Computed properties of BaLaZn2In2 (P-3m1)

This crystal was modelled from BaLaZn4 (P6/mmm; itself a constructed crystal) by replacing 50% of the Zn by In in an ordered pattern.

Method
We optimised the atoms and lattice with plane-wave r2SCAN in our DFT code, keeping the symmetry. For comparison we relaxed it with the hybrid HSE06 (our DFT code), PBEsol (our DFT code) and the machine-learned potential MACE-MPA-0.

Computing times, on virtual CPUs of a shared AMD EPYC server
Method | k-points | One run
r2SCAN (our DFT code) | 9×9×5 | 46 s on 1 CPU
r2SCAN (VASP) | 9×9×5 | not given
PBEsol (our DFT code) | 9×9×5 | 32 s on 1 CPU
r2SCAN-L (VASP) | 9×9×5 | not given
r2SCAN+SOC (our DFT code) | 9×9×5 | 68 s on 2 CPUs
HSE06 (our DFT code) | 7×7×4 | 31 s on 4 CPUs
HSE12 (our DFT code) | 7×7×4 | 54 s on 4 CPUs
MACE-MPA-0 | n/a | under 1 s on 1 CPU
One run is the wall time to compute the 6-atom cell from scratch, at fixed geometry with those k-points, plus any analysis of its bands, orbitals and charges, which differs between methods.

HSE06 tends to make a metal's bands too wide and its moments too large, so a GGA is often nearer to measurement. The density of states is a broadened average over interpolated bands, and can be 20% or more from the value at the Fermi level itself.

Properties
Formation energy (eV/atom): r2SCAN gives −0.532, HSE06 gives −0.513, PBEsol gives −0.437, MACE-MPA-0 gives −0.438
Volume per atom (Å³): r2SCAN gives 28.71, HSE06 gives 28.97, PBEsol gives 27.53, MACE-MPA-0 gives 29.02
Bulk modulus (GPa): HSE06 gives 40, PBEsol gives 44, MACE-MPA-0 gives 32
Density of states within 0.4 eV of E_F (states/eV per atom): r2SCAN gives 0.42, HSE06 gives 0.36, PBEsol gives 0.52
Shear modulus (GPa): HSE06 gives 28, PBEsol gives 28, MACE-MPA-0 gives 22
Debye temperature from elasticity (K): HSE06 gives 228, PBEsol gives 230, MACE-MPA-0 gives 204

It has no band gap in r2SCAN. It has none in HSE06 or HSE12 either.

Stability
At 0 K, r2SCAN finds no imaginary vibration at the zone centre.

Structure
{"space_group": "P-3m1 (No. 164)", "abc_angstrom": [4.871, 4.871, 8.384], "angles": [90, 90, 120], "sites": [["In", "2d", 0.3333, 0.6667, 0.2947], ["Zn", "2d", 0.6667, 0.3333, 0.3124], ["Ba", "1a", 0, 0, 0], ["La", "1b", 0, 0, 0.5]]}